Relaxed structures: C2/c CaGa4O7(100) on R-3m Cs2O(0001)

2 cells of CaGa4O7(100) on 7 of Cs2O(0001), with [011] along [41-50]; the film is strained by +4.4% and −2.2% in the plane and −1.2% along its normal. The learned potential PET-MAD placed the film on the substrate, for up to three pairs of terminations. DFT then relaxed up to 6 Å on each side of the interface, with the rest of the substrate held and the rest of the film rigid, and the same atoms of each slab alone.

The interface (12 Ca, 42 Cs, 48 Ga and 105 O atoms), relaxed in r2SCAN+rVV10:
207
Lattice="-2.0773 10.7941 0 -8.3093 -7.1961 0 0 0 50.4" pbc="T T F"
Cs -6.226 -3.596 7.289
Cs -8.304 0.002 7.289
Cs -4.149 0.002 7.289
Cs -10.381 3.6 7.289
Cs -6.226 3.6 7.289
Cs -2.072 3.6 7.289
Cs -4.149 7.198 7.289
O -8.311 -4.782 8.84
O -6.233 -1.184 8.84
O -2.079 -1.184 8.84
O -8.311 2.414 8.84
O -4.156 2.414 8.84
O -6.233 6.012 8.84
O -2.079 6.012 8.84
Cs -8.302 -2.397 10.306
Cs -4.147 -2.397 10.306
Cs -6.225 1.201 10.306
Cs -2.07 1.201 10.306
Cs -8.302 4.799 10.306
Cs -4.147 4.799 10.306
Cs -2.07 8.397 10.306
Cs -8.309 -4.797 13.621
Cs -6.232 -1.199 13.621
Cs -2.077 -1.199 13.621
Cs -8.309 2.399 13.621
Cs -4.155 2.399 13.621
Cs -6.232 5.997 13.621
Cs -2.077 5.997 13.621
O -8.309 -2.399 15.138
O -4.155 -2.399 15.138
O -6.232 1.199 15.138
O -2.077 1.199 15.138
O -8.309 4.797 15.138
O -4.155 4.797 15.138
O -2.077 8.395 15.138
Cs -6.232 -3.598 16.655
Cs -8.309 0 16.655
Cs -4.155 0 16.655
Cs 0 0 16.655
Cs -6.232 3.598 16.655
Cs -2.077 3.598 16.655
Cs -4.155 7.196 16.655
Cs -6.258 1.013 19.828
Cs -2.219 8.436 19.751
Cs -2.314 1.074 19.881
Cs -8.095 5.109 19.935
Cs -3.875 4.81 20.165
Cs -4.455 -2.343 20.381
O -8.253 -6.954 20.645
Cs -8.521 -2.66 20.776
O -6.112 3.569 20.945
O -8.358 -0.125 21.174
O -4.349 7.324 21.233
O -4.131 0.007 21.584
Cs -8.326 2.608 22.44
O -2.267 4.102 22.871
Cs -0.458 1.693 22.973
Cs -4.661 2.147 23.056
Cs -5.696 5.7 23.11
Cs -2.139 6.955 23.066
O -6.315 -4.226 23.28
Cs -6.601 -1.251 23.548
Cs -2.598 -1.283 23.557
Ca -2.219 4.126 24.98
O -2.545 1.744 25.243
O -7.821 3.494 25.179
Ca -6.224 -4.849 25.304
O -8.888 -1.293 25.844
O -5.005 -0.17 26.026
O -1.909 8.628 25.955
O -3.338 -2.705 26.056
O -3.326 5.922 26.098
O -8.727 -4.07 26.208
O -6.237 -2.802 26.242
Ga -9.075 2.735 26.336
Ga -3.904 1.174 26.391
Ga -1.166 1.517 26.536
Ga -6.44 3.487 26.496
O -6.277 5.281 26.488
Ga -1.873 6.938 26.626
Ga -4.773 -1.844 26.73
Ga -4.936 6.49 26.74
Ga -7.928 -2.509 26.769
O -7.846 -6.497 27.085
O -4.759 2.746 27.059
O -7.612 2.343 27.429
O -2.475 0.591 27.467
O -1.723 6.763 28.529
O -7.783 -2.292 28.608
O -4.811 -2.115 28.63
O -4.643 6.719 28.596
Ga -7.604 -6.037 28.978
Ga -4.518 3.009 28.978
Ga -2.466 0.52 29.289
Ga -7.646 2.3 29.253
O -6.353 -4.785 29.486
Ga -6.255 -2.954 29.489
Ga -8.506 -0.872 29.543
O -3.234 4.205 29.52
Ga -3.165 6.03 29.494
Ga -3.278 -2.666 29.555
O -0.975 1.583 29.596
O -6.189 3.374 29.631
O -4.038 1.369 29.679
O -9.205 3.138 29.707
O -7.486 0.59 29.837
O -2.274 -1.188 29.859
O -6.393 -1.943 31.038
O -9.196 -1.68 31.039
Ca -5.589 0.344 31.039
Ca -1.683 3.226 31.039
Ca -6.876 5.025 31.039
O -3.277 7.052 31.038
O -6.08 7.315 31.039
Ca -2.473 9.34 31.039
O -1.077 0.256 32.437
O -6.27 2.055 32.437
O -3.279 2.303 32.437
O -8.472 4.102 32.437
O -8.196 -4.185 32.464
Ga -7.138 -2.706 32.549
Ga -4.126 -2.419 32.549
Ga -9.32 -0.62 32.549
O -4.046 -0.603 32.464
O -9.24 1.196 32.464
O -5.08 4.81 32.464
Ga -4.022 6.289 32.549
Ga -7.954 -5.92 33.016
Ga -2.781 0.613 33.01
Ga -7.975 2.412 33.01
Ga -4.838 3.075 33.016
O -5.563 -3.206 33.453
O -7.779 -1.202 33.459
O -2.447 5.789 33.453
O -4.663 7.793 33.459
O -7.939 -6.177 34.88
O -2.606 0.813 34.873
O -7.8 2.612 34.873
O -4.823 2.818 34.88
Ga -5.548 -3.463 35.317
Ga -7.604 -1.002 35.321
Ga -2.432 5.532 35.317
Ga -4.488 7.993 35.321
Ga -1.065 0.231 35.784
Ga -6.258 2.03 35.784
Ga -3.247 2.317 35.784
Ga -8.44 4.116 35.784
O -7.108 -2.692 35.896
O -4.116 -2.442 35.894
O -9.309 -0.643 35.894
O -6.339 0.214 35.868
O -2.191 3.798 35.868
O -7.384 5.597 35.868
O -3.992 6.303 35.896
O -3.223 9.209 35.868
Ca -8.702 -3.614 37.293
Ca -4.796 -0.733 37.293
O -1.196 1.294 37.292
O -4 1.557 37.292
O -6.39 3.093 37.292
O -9.194 3.356 37.292
Ca -5.586 5.381 37.293
Ca -1.68 8.262 37.293
O -2.85 -1.016 38.389
O -8.044 0.783 38.389
O -6.369 -1.734 38.695
O -1.103 5.293 38.696
O -6.296 7.092 38.696
O -3.253 7.261 38.695
Ga -1.857 0.434 38.775
Ga -7.051 2.233 38.775
Ga -4.099 2.556 38.844
Ga -9.293 4.355 38.844
O -7.136 -4.609 38.872
O -4.02 4.386 38.872
Ga -7.929 -0.88 39.099
Ga -4.813 8.115 39.099
Ga -5.883 -3.367 39.384
Ga -2.768 5.628 39.384
O -2.66 1.772 39.729
O -7.854 3.571 39.729
O -0.344 0.036 39.803
O -5.537 1.835 39.803
O -8.003 -0.735 40.923
O -4.887 8.26 40.923
O -1.118 3.67 41.329
O -6.311 5.469 41.329
O -5.811 -2.995 41.358
O -2.695 6.001 41.358
Ga -2.233 2.217 41.473
Ga -7.426 4.016 41.473
Ga -5.355 1.634 41.73
Ga -2.239 10.629 41.73
Ga -9.258 -1.79 41.817
Ga -6.142 7.205 41.817
Ga -6.584 -1.301 42.044
Ga -3.468 7.694 42.044
O -3.836 2.619 42.146
O -9.029 4.419 42.146
O -5.323 -0.087 42.23
O -2.207 8.908 42.23
O -1.21 1.132 42.468
O -6.403 2.931 42.468
Ca -7.767 -4.37 42.564
Ca -4.651 4.625 42.564
O -7.909 -2.074 43.108
O -4.793 6.921 43.108

The strained slab of C2/c CaGa4O7(100) alone (12 Ca, 48 Ga and 84 O atoms), relaxed in r2SCAN+rVV10:
144
Lattice="-2.0773 10.7941 0 -8.3093 -7.1961 0 0 0 32" pbc="T T F"
O -2.492 1.703 7.061
O -7.685 3.502 7.061
Ca -2.618 4.009 7.553
Ca -7.812 5.808 7.554
O -3.982 -3.298 7.698
O -9.175 -1.499 7.698
O -5.071 -0.29 7.936
O -1.955 8.705 7.936
O -6.56 -3.001 8.027
O -3.444 5.994 8.027
Ga -3.817 0.933 8.129
Ga -9.01 2.732 8.129
Ga -5.043 -2.012 8.441
Ga -1.149 1.424 8.366
Ga -6.343 3.223 8.367
Ga -1.927 6.984 8.441
Ga -8.164 -2.592 8.701
Ga -5.048 6.403 8.701
O -7.713 -6.372 8.812
O -4.597 2.623 8.812
O -0.989 3.166 8.826
O -6.183 4.965 8.827
O -2.403 0.363 9.249
O -7.596 2.162 9.249
O -7.732 -2.155 10.443
O -4.853 -2.216 10.362
O -4.616 6.84 10.443
O -1.737 6.779 10.362
Ga -7.627 -6.002 10.786
Ga -4.511 2.993 10.786
Ga -2.47 0.502 11.077
Ga -7.663 2.301 11.078
O -6.38 -4.762 11.309
Ga -6.29 -2.933 11.328
O -3.264 4.233 11.309
Ga -3.174 6.062 11.328
Ga -3.341 -2.614 11.395
Ga -8.534 -0.815 11.395
O -4.034 1.357 11.47
O -0.988 1.536 11.459
O -9.227 3.156 11.47
O -6.181 3.335 11.459
O -2.344 -1.164 11.772
O -7.537 0.635 11.772
O -4.013 -3.467 12.874
O -6.403 -1.931 12.873
O -9.207 -1.668 12.874
Ca -5.599 0.357 12.874
Ca -1.693 3.238 12.874
Ca -6.887 5.037 12.874
O -3.287 7.064 12.873
Ca -2.483 9.352 12.874
O -8.206 -4.173 14.3
O -4.057 -0.591 14.299
O -1.087 0.269 14.272
O -9.25 1.208 14.299
O -6.28 2.068 14.272
O -3.289 2.315 14.272
O -8.482 4.114 14.272
O -5.09 4.822 14.3
Ga -7.148 -2.694 14.384
Ga -4.137 -2.407 14.384
Ga -9.33 -0.608 14.384
Ga -4.032 6.301 14.384
Ga -2.792 0.625 14.846
Ga -7.985 2.424 14.846
Ga -7.964 -5.908 14.851
Ga -4.848 3.087 14.851
O -5.573 -3.194 15.288
O -7.79 -1.19 15.294
O -2.457 5.801 15.288
O -4.674 7.805 15.294
O -7.949 -6.165 16.715
O -2.617 0.825 16.709
O -7.81 2.624 16.709
O -4.833 2.83 16.715
Ga -5.559 -3.45 17.152
Ga -7.615 -0.99 17.157
Ga -2.443 5.545 17.152
Ga -4.499 8.005 17.157
Ga -1.075 0.243 17.619
Ga -6.269 2.042 17.619
Ga -3.257 2.329 17.619
Ga -8.451 4.128 17.619
O -7.118 -2.68 17.731
O -4.126 -2.43 17.729
O -9.32 -0.631 17.729
O -6.35 0.226 17.703
O -2.201 3.81 17.703
O -7.394 5.609 17.703
O -4.002 6.316 17.731
O -3.234 9.222 17.703
Ca -8.712 -3.602 19.128
Ca -4.806 -0.721 19.128
O -1.207 1.306 19.127
O -4.011 1.569 19.128
O -6.4 3.105 19.127
O -9.204 3.368 19.128
Ca -5.596 5.393 19.128
Ca -1.69 8.274 19.128
O -2.861 -1.003 20.224
O -8.054 0.796 20.224
O -6.379 -1.722 20.53
O -1.113 5.305 20.531
O -6.306 7.104 20.531
O -3.263 7.273 20.53
Ga -1.868 0.446 20.61
Ga -7.061 2.245 20.61
O -7.146 -4.597 20.707
Ga -4.11 2.569 20.679
Ga -9.303 4.368 20.679
O -4.03 4.398 20.707
Ga -7.94 -0.868 20.934
Ga -4.824 8.128 20.934
Ga -5.894 -3.355 21.22
Ga -2.778 5.64 21.22
O -0.354 0.049 21.638
O -5.547 1.848 21.638
O -2.671 1.784 21.564
O -7.864 3.583 21.564
O -8.013 -0.723 22.759
O -4.897 8.273 22.759
O -5.822 -2.982 23.194
O -1.128 3.682 23.165
O -6.322 5.481 23.165
O -2.706 6.013 23.194
Ga -2.243 2.229 23.308
Ga -7.437 4.028 23.308
Ga -5.365 1.646 23.565
Ga -2.249 10.641 23.565
Ga -9.268 -1.778 23.652
Ga -6.152 7.218 23.652
Ga -6.594 -1.288 23.879
Ga -3.478 7.707 23.879
O -3.846 2.632 23.981
O -9.039 4.431 23.981
O -5.334 -0.074 24.066
O -2.218 8.921 24.066
O -1.22 1.144 24.303
O -6.413 2.943 24.303
Ca -7.778 -4.358 24.399
Ca -4.662 4.637 24.399
O -7.92 -2.062 24.943
O -4.804 6.933 24.943

The interface (12 Ca, 42 Cs, 48 Ga and 105 O atoms), relaxed in r2SCAN+rVV10:
207
Lattice="-2.0773 10.7941 0 -8.3093 -7.1961 0 0 0 50.4" pbc="T T F"
Cs -6.226 -3.596 7.465
Cs -8.304 0.002 7.465
Cs -4.149 0.002 7.465
Cs -10.381 3.6 7.465
Cs -6.226 3.6 7.465
Cs -2.072 3.6 7.465
Cs -4.149 7.198 7.465
O -8.311 -4.782 9.016
O -6.233 -1.184 9.016
O -2.079 -1.184 9.016
O -8.311 2.414 9.016
O -4.156 2.414 9.016
O -6.233 6.012 9.016
O -2.079 6.012 9.016
Cs -8.302 -2.397 10.482
Cs -4.147 -2.397 10.482
Cs -6.225 1.201 10.482
Cs -2.07 1.201 10.482
Cs -8.302 4.799 10.482
Cs -4.147 4.799 10.482
Cs -2.07 8.397 10.482
Cs -8.309 -4.797 13.797
Cs -6.232 -1.199 13.797
Cs -2.077 -1.199 13.797
Cs -8.309 2.399 13.797
Cs -4.155 2.399 13.797
Cs -6.232 5.997 13.797
Cs -2.077 5.997 13.797
O -8.309 -2.399 15.314
O -4.155 -2.399 15.314
O -6.232 1.199 15.314
O -2.077 1.199 15.314
O -8.309 4.797 15.314
O -4.155 4.797 15.314
O -2.077 8.395 15.314
Cs -6.232 -3.598 16.831
Cs -8.309 0 16.831
Cs -4.155 0 16.831
Cs 0 0 16.831
Cs -6.232 3.598 16.831
Cs -2.077 3.598 16.831
Cs -4.155 7.196 16.831
Cs -8.269 -2.357 20.061
Cs -4.038 -2.383 20.117
Cs -6.216 1.286 20.13
Cs -8.325 4.673 20.129
Cs -1.989 1.231 20.152
Cs -4.271 4.818 20.228
Cs -2.208 8.364 20.22
O -6.148 -3.66 21.338
O -4.101 0.075 21.418
O -8.352 0.061 21.471
O -2.048 3.707 21.488
O -4.207 7.124 21.741
O -2.088 10.731 21.657
O -6.318 3.598 21.763
Cs -6.235 -1.131 23.012
Cs -8.212 -4.766 23.131
Cs -8.35 2.296 23.182
Cs -4.058 2.383 23.208
Cs -2.031 5.82 23.193
Cs -6.415 6.099 23.193
Cs -2.17 -1.134 23.349
O -5.02 -0.045 25.604
O -2.278 1.013 25.629
O -6.428 -2.681 25.663
O -0.994 3.671 25.701
Ga -8.027 -2.546 26.504
Ga -5.235 -1.61 26.488
Ga -3.865 1.003 26.499
Ga -1.109 2.053 26.509
Ga -2.141 6.954 26.545
Ga -9.564 2.899 26.635
Ga -6.317 3.322 26.613
Ga -5.372 6.454 26.602
O -2.485 8.755 26.641
O -7.819 -6.146 26.722
O -3.639 -2.597 26.733
O -8.77 -0.821 26.732
O -7.827 2.311 26.677
O -4.648 2.715 26.749
O -6.618 5.126 26.659
O -3.633 5.904 26.664
Ca -6.327 -5.182 28.197
O -7.528 -3.223 28.202
Ca -2.176 -1.614 28.225
O -5.828 -0.995 28.177
O -3.364 0.352 28.195
Ca -7.606 0.474 28.223
O -1.681 2.607 28.215
Ca -3.438 4.076 28.188
O -9.52 0.946 29.43
O -8.21 3.642 29.427
O -5.356 4.542 29.424
O -4.06 7.232 29.438
O -5.02 -3.841 29.495
O -0.859 -0.247 29.491
O -6.073 1.571 29.502
O -1.926 5.166 29.506
Ga -8.736 -3.077 29.582
Ga -5.854 -2.208 29.566
Ga -4.572 0.521 29.576
Ga -1.686 1.383 29.586
Ga -9.648 2.685 30.073
Ga -6.506 3.253 30.066
Ga -5.502 6.279 30.072
Ga -2.355 6.846 30.067
O -8.705 -4.71 30.505
O -7.459 -1.952 30.505
O -4.563 -1.111 30.5
O -3.298 1.629 30.509
O -9.428 2.574 31.923
O -6.583 3.491 31.916
O -5.273 6.172 31.923
O -2.428 7.089 31.916
Ga -8.506 -4.793 32.36
Ga -7.511 -1.745 32.364
Ga -4.351 -1.195 32.36
Ga -3.356 1.853 32.364
Ga -9.463 0.937 32.827
Ga -8.206 3.688 32.827
Ga -5.309 4.535 32.827
Ga -4.051 7.286 32.827
O -6.883 -5.451 32.911
O -8.674 -3.042 32.937
O -5.799 -2.16 32.939
O -2.728 -1.853 32.911
O -7.931 -0.041 32.911
O -4.519 0.556 32.937
O -1.644 1.438 32.939
O -3.776 3.557 32.911
Ca -5.797 -4.001 34.336
Ca -1.642 -0.403 34.336
Ca -6.339 0.822 34.336
O -7.924 2.656 34.336
Ca -2.184 4.42 34.336
O -6.295 4.953 34.335
O -3.77 6.254 34.336
O -2.14 8.551 34.335
O -7.619 -3.736 35.733
O -6.338 -1.022 35.733
O -3.464 -0.138 35.733
O -2.183 2.576 35.733
O -8.36 -6.738 35.761
O -4.205 -3.139 35.761
O -9.409 -1.328 35.761
O -5.255 2.27 35.761
Ga -8.904 3.079 35.845
Ga -6.007 3.926 35.845
Ga -4.75 6.677 35.845
Ga -1.852 7.524 35.845
Ga -7.786 -1.986 36.312
Ga -4.625 -1.436 36.307
Ga -3.631 1.612 36.312
Ga -0.471 2.162 36.307
O -8.941 1.442 36.749
O -4.786 5.04 36.749
O -7.63 4.122 36.755
O -3.476 7.72 36.755
O -7.556 -2.101 38.176
O -4.711 -1.185 38.17
O -3.401 1.497 38.176
O -0.556 2.413 38.17
Ga -8.773 1.3 38.621
Ga -7.746 4.313 38.625
Ga -4.618 4.899 38.621
Ga -3.592 7.911 38.625
Ga -7.566 -3.702 39.132
Ga -6.293 -0.974 39.132
Ga -3.411 -0.103 39.132
Ga -2.139 2.624 39.132
O -6.1 -4.812 39.217
O -1.945 -1.214 39.217
O -7.182 0.636 39.217
O -3.028 4.234 39.217
O -8.919 3.042 39.267
O -6.043 3.919 39.265
O -4.764 6.641 39.267
O -1.888 7.517 39.265
O -8.816 -3.608 40.472
O -6.375 -2.228 40.47
O -4.662 -0.01 40.472
O -2.22 1.37 40.47
Ca -4.644 -3.72 40.576
Ca -0.489 -0.122 40.576
Ca -5.887 1.921 40.569
Ca -1.732 5.519 40.569
O -7.583 -5.986 41.989
O -3.429 -2.388 41.989
O -8.552 -0.671 41.989
O -4.397 2.927 41.989
Ga -8.907 1.04 42.138
O -7.751 2.413 42.063
Ga -8.018 4.21 42.136
Ga -4.752 4.638 42.138
O -6.494 5.159 42.063
O -3.596 6.011 42.063
Ga -3.864 7.808 42.136
O -2.339 8.757 42.063
Ga -8.317 -4.229 42.225
Ga -6.918 -1.646 42.223
Ga -4.162 -0.631 42.225
Ga -2.763 1.952 42.223
O -6.956 -3.302 42.911
O -5.805 -0.438 42.917
O -2.802 0.296 42.911
O -1.651 3.16 42.917

The strained slab of C2/c CaGa4O7(100) alone (12 Ca, 48 Ga and 84 O atoms), relaxed in r2SCAN+rVV10:
144
Lattice="-2.0773 10.7941 0 -8.3093 -7.1961 0 0 0 30.24" pbc="T T F"
O -5.178 0.108 6.549
O -1.023 3.705 6.549
O -6.336 -2.753 6.552
O -2.182 0.844 6.552
Ga -7.979 -2.563 7.248
Ga -5.226 -1.544 7.248
Ga -3.825 1.036 7.248
Ga -1.072 2.054 7.248
O -7.733 2.431 7.393
Ga -9.474 2.958 7.39
Ga -6.208 3.384 7.387
O -6.481 5.183 7.393
O -3.578 6.029 7.393
Ga -5.32 6.556 7.39
Ga -2.053 6.982 7.387
O -2.326 8.781 7.393
O -7.748 -6.12 7.49
O -3.593 -2.522 7.49
O -8.713 -0.806 7.487
O -4.559 2.792 7.487
Ca -6.256 -5.106 8.891
Ca -2.101 -1.507 8.891
Ca -7.499 0.526 8.891
Ca -3.344 4.124 8.892
O -7.478 -3.183 8.997
O -5.771 -0.958 8.997
O -3.323 0.415 8.997
O -1.616 2.64 8.996
O -4.958 -3.818 10.234
O -0.804 -0.22 10.234
O -9.459 0.981 10.16
O -6.037 1.628 10.231
O -8.166 3.683 10.161
O -5.304 4.579 10.16
O -1.883 5.226 10.231
O -4.011 7.281 10.161
Ga -8.729 -3.087 10.336
Ga -5.856 -2.211 10.335
Ga -4.574 0.511 10.336
Ga -1.701 1.388 10.335
Ga -9.597 2.72 10.826
Ga -6.462 3.299 10.821
Ga -5.443 6.318 10.826
Ga -2.308 6.897 10.821
O -8.72 -4.702 11.285
O -7.45 -1.969 11.288
O -4.565 -1.103 11.285
O -3.295 1.629 11.288
O -9.407 2.59 12.687
O -6.562 3.507 12.681
O -5.252 6.188 12.687
O -2.407 7.105 12.681
Ga -8.485 -4.777 13.124
Ga -7.49 -1.729 13.129
Ga -4.33 -1.179 13.124
Ga -3.335 1.869 13.129
Ga -9.443 0.953 13.591
Ga -8.185 3.704 13.591
Ga -5.288 4.551 13.591
Ga -4.03 7.302 13.591
O -6.862 -5.435 13.676
O -8.653 -3.026 13.701
O -5.778 -2.144 13.703
O -2.707 -1.837 13.676
O -7.91 -0.025 13.675
O -4.498 0.572 13.701
O -1.623 1.454 13.703
O -3.756 3.573 13.675
Ca -5.776 -3.985 15.1
Ca -1.621 -0.387 15.1
Ca -6.318 0.838 15.1
O -7.904 2.672 15.1
Ca -2.164 4.436 15.1
O -6.274 4.968 15.099
O -3.749 6.27 15.1
O -2.119 8.566 15.099
O -8.339 -6.722 16.525
O -7.598 -3.72 16.498
O -4.184 -3.124 16.525
O -9.389 -1.313 16.525
O -6.317 -1.006 16.497
O -3.443 -0.122 16.498
O -5.234 2.286 16.525
O -2.162 2.592 16.497
Ga -8.883 3.095 16.61
Ga -5.986 3.942 16.61
Ga -4.729 6.693 16.61
Ga -1.831 7.54 16.61
Ga -7.765 -1.97 17.076
Ga -4.604 -1.42 17.071
Ga -3.61 1.628 17.076
Ga -0.45 2.178 17.071
O -8.92 1.458 17.514
O -7.609 4.138 17.519
O -4.765 5.056 17.514
O -3.455 7.736 17.519
O -7.535 -2.085 18.94
O -4.69 -1.169 18.934
O -3.38 1.512 18.94
O -0.535 2.429 18.934
Ga -8.752 1.316 19.385
Ga -7.726 4.329 19.389
Ga -4.597 4.914 19.385
Ga -3.571 7.927 19.389
Ga -7.545 -3.686 19.896
Ga -6.272 -0.958 19.896
Ga -3.39 -0.088 19.896
Ga -2.118 2.64 19.896
O -6.079 -4.796 19.981
O -1.924 -1.198 19.981
O -7.162 0.652 19.981
O -8.898 3.058 20.031
O -6.022 3.935 20.029
O -3.007 4.25 19.981
O -4.743 6.656 20.031
O -1.867 7.533 20.029
O -8.795 -3.592 21.236
O -6.354 -2.212 21.234
O -4.641 0.006 21.236
O -2.2 1.386 21.234
Ca -4.623 -3.704 21.34
Ca -0.468 -0.106 21.34
Ca -5.866 1.937 21.333
Ca -1.711 5.535 21.333
O -7.562 -5.97 22.753
O -3.408 -2.372 22.753
O -8.531 -0.655 22.753
O -7.73 2.429 22.827
O -4.377 2.943 22.753
O -6.473 5.175 22.827
O -3.576 6.027 22.827
O -2.318 8.773 22.827
Ga -8.886 1.056 22.902
Ga -7.997 4.226 22.9
Ga -4.731 4.654 22.902
Ga -3.843 7.824 22.9
Ga -8.296 -4.213 22.989
Ga -6.897 -1.63 22.987
Ga -4.141 -0.615 22.989
Ga -2.742 1.968 22.987
O -6.935 -3.286 23.675
O -5.784 -0.422 23.682
O -2.781 0.312 23.675
O -1.63 3.176 23.682

The interface (12 Ca, 42 Cs, 48 Ga and 105 O atoms), relaxed in r2SCAN+rVV10:
207
Lattice="-2.0773 10.7941 0 -8.3093 -7.1961 0 0 0 50.4" pbc="T T F"
Cs -6.226 -3.596 7.514
Cs -8.304 0.002 7.514
Cs -4.149 0.002 7.514
Cs -10.381 3.6 7.514
Cs -6.226 3.6 7.514
Cs -2.072 3.6 7.514
Cs -4.149 7.198 7.514
O -8.311 -4.782 9.065
O -6.233 -1.184 9.065
O -2.079 -1.184 9.065
O -8.311 2.414 9.065
O -4.156 2.414 9.065
O -6.233 6.012 9.065
O -2.079 6.012 9.065
Cs -8.302 -2.397 10.532
Cs -4.147 -2.397 10.532
Cs -6.225 1.201 10.532
Cs -2.07 1.201 10.532
Cs -8.302 4.799 10.532
Cs -4.147 4.799 10.532
Cs -2.07 8.397 10.532
Cs -8.309 -4.797 13.846
Cs -6.232 -1.199 13.846
Cs -2.077 -1.199 13.846
Cs -8.309 2.399 13.846
Cs -4.155 2.399 13.846
Cs -6.232 5.997 13.846
Cs -2.077 5.997 13.846
O -8.309 -2.399 15.363
O -4.155 -2.399 15.363
O -6.232 1.199 15.363
O -2.077 1.199 15.363
O -8.309 4.797 15.363
O -4.155 4.797 15.363
O -2.077 8.395 15.363
Cs -6.232 -3.598 16.88
Cs -8.309 0 16.88
Cs -4.155 0 16.88
Cs 0 0 16.88
Cs -6.232 3.598 16.88
Cs -2.077 3.598 16.88
Cs -4.155 7.196 16.88
Cs -4.064 -2.337 20.094
Cs -4.143 4.81 20.067
Cs -8.315 -2.252 20.21
Cs -6.225 1.073 20.25
Cs -1.994 1.144 20.165
Cs -8.335 4.725 20.207
Cs -1.899 8.397 20.295
O -6.238 -3.54 21.402
O -2.117 3.588 21.472
O -4.071 7.297 21.504
O -6.159 3.47 21.552
O -4.022 0.026 21.694
O -10.348 3.532 21.811
O -8.148 0.016 22.117
Cs -6.167 5.952 22.976
Cs -8.335 -4.645 23.124
Cs -4.149 2.428 23.093
Cs -5.982 -1.371 23.222
Cs -1.957 -1.19 23.227
Cs -2.187 5.923 23.196
Cs -8.187 2.378 23.376
O -7.394 -3.349 25.808
O -1.859 4.194 25.816
O -4.283 5.634 25.791
O -7.066 6.014 25.828
Ca -7.752 -1.182 26.306
Ca -3.431 2.692 26.419
Ca -8.66 4.521 26.379
Ca -4.602 7.803 26.353
Ga -8.789 -3.796 26.936
Ga -5.817 -3.544 26.916
O -2.745 -0.836 26.908
O -7.93 0.966 26.898
O -4.96 1.155 26.913
O -10.155 2.943 26.898
Ga -5.685 5.193 26.918
Ga -2.699 5.429 26.906
O -5.64 -1.705 27.038
O -2.492 7.269 27.011
O -1.451 1.824 27.068
O -6.682 3.636 27.063
Ga -4.422 -0.476 27.57
Ga -1.303 0.092 27.574
Ga -9.604 1.319 27.564
Ga -6.5 1.905 27.571
O -7.064 -4.605 27.975
O -9.126 -2.18 27.967
O -3.949 4.382 27.97
O -5.998 6.813 27.969
O -4.136 -0.28 29.398
O -1.206 -0.228 29.402
O -9.329 1.518 29.393
O -6.402 1.578 29.401
Ga -7.118 -4.622 29.837
Ga -9.17 -2.15 29.829
Ga -4.002 4.373 29.834
Ga -6.053 6.842 29.83
Ga -4.819 1.177 30.35
O -8.691 -3.85 30.388
O -5.686 -3.588 30.39
Ga -2.648 -0.941 30.353
Ga -7.84 0.859 30.352
O -3.774 2.645 30.438
Ga -10.009 2.974 30.351
O -8.97 4.445 30.445
O -5.574 5.142 30.388
O -2.573 5.409 30.387
O -7.931 -0.938 30.457
O -4.812 8.055 30.455
Ca -6.349 -1.894 31.836
O -2.75 0.133 31.834
O -5.553 0.396 31.835
O -7.943 1.932 31.834
Ca -1.946 2.42 31.835
Ca -7.139 4.22 31.835
Ca -3.233 7.101 31.836
O -2.437 9.391 31.835
O -5.743 -4.864 33.233
O -7.945 -2.817 33.233
O -2.627 4.131 33.233
O -4.829 6.178 33.233
O -4.553 -2.109 33.261
Ga -3.495 -0.63 33.345
Ga -0.483 -0.343 33.345
Ga -8.688 1.169 33.345
Ga -5.676 1.456 33.345
O -0.403 1.473 33.26
O -5.597 3.272 33.26
O -1.437 6.886 33.261
Ga -7.448 -4.507 33.807
Ga -4.332 4.488 33.807
Ga -1.194 5.151 33.812
Ga -6.388 6.95 33.812
O -1.92 -1.13 34.249
O -7.113 0.669 34.249
O -4.136 0.874 34.255
O -9.33 2.673 34.255
O -7.272 -4.308 35.67
O -4.156 4.688 35.67
O -1.18 4.894 35.676
O -6.373 6.693 35.676
Ga -1.905 -1.387 36.114
Ga -7.098 0.412 36.114
Ga -3.961 1.074 36.118
Ga -9.154 2.873 36.118
Ga -5.731 -4.889 36.58
Ga -7.913 -2.803 36.58
Ga -2.615 4.106 36.58
Ga -4.797 6.192 36.58
O -6.857 -1.322 36.664
O -3.465 -0.616 36.692
O -0.473 -0.366 36.69
O -8.658 1.183 36.692
O -5.666 1.433 36.69
O -2.696 2.29 36.664
O -7.889 4.089 36.664
O -3.741 7.673 36.664
O -5.863 -3.826 38.088
O -8.666 -3.563 38.089
Ca -5.059 -1.538 38.089
Ca -1.153 1.343 38.089
Ca -6.346 3.142 38.089
O -2.747 5.169 38.088
O -5.55 5.432 38.089
Ca -1.943 7.457 38.089
O -7.602 -6.071 39.426
O -3.473 -2.544 39.438
O -8.666 -0.745 39.438
O -4.486 2.924 39.426
O -2.709 0.391 39.517
O -7.902 2.19 39.517
Ga -6.472 -4.608 39.657
Ga -8.686 -2.59 39.672
Ga -3.356 4.387 39.657
Ga -5.57 6.406 39.672
O -5.685 0.048 39.858
O -2.569 9.043 39.858
Ga -2.326 -1.324 40.069
Ga -7.52 0.475 40.069
Ga -4.232 1.274 40.052
Ga -9.426 3.073 40.052
O -7.103 -3.092 40.468
O -1.814 3.782 40.478
O -7.007 5.581 40.478
O -3.987 5.903 40.468
O -2.008 -1.024 41.929
O -7.201 0.775 41.929
O -4.185 0.904 41.918
O -9.378 2.703 41.918
Ga -5.631 -0.263 41.999
Ga -2.515 8.732 41.999
Ga -2.417 0.694 42.382
Ga -7.61 2.493 42.382
Ga -6.962 -3.057 42.451
Ga -1.708 3.758 42.481
Ga -6.901 5.557 42.481
Ga -3.846 5.938 42.451
O -5.606 -1.829 42.692
O -2.49 7.166 42.692
O -6.498 -4.741 42.81
O -8.593 -2.408 42.751
O -3.382 4.254 42.81
O -5.477 6.587 42.751
O -1.397 1.966 42.874
O -6.59 3.765 42.874
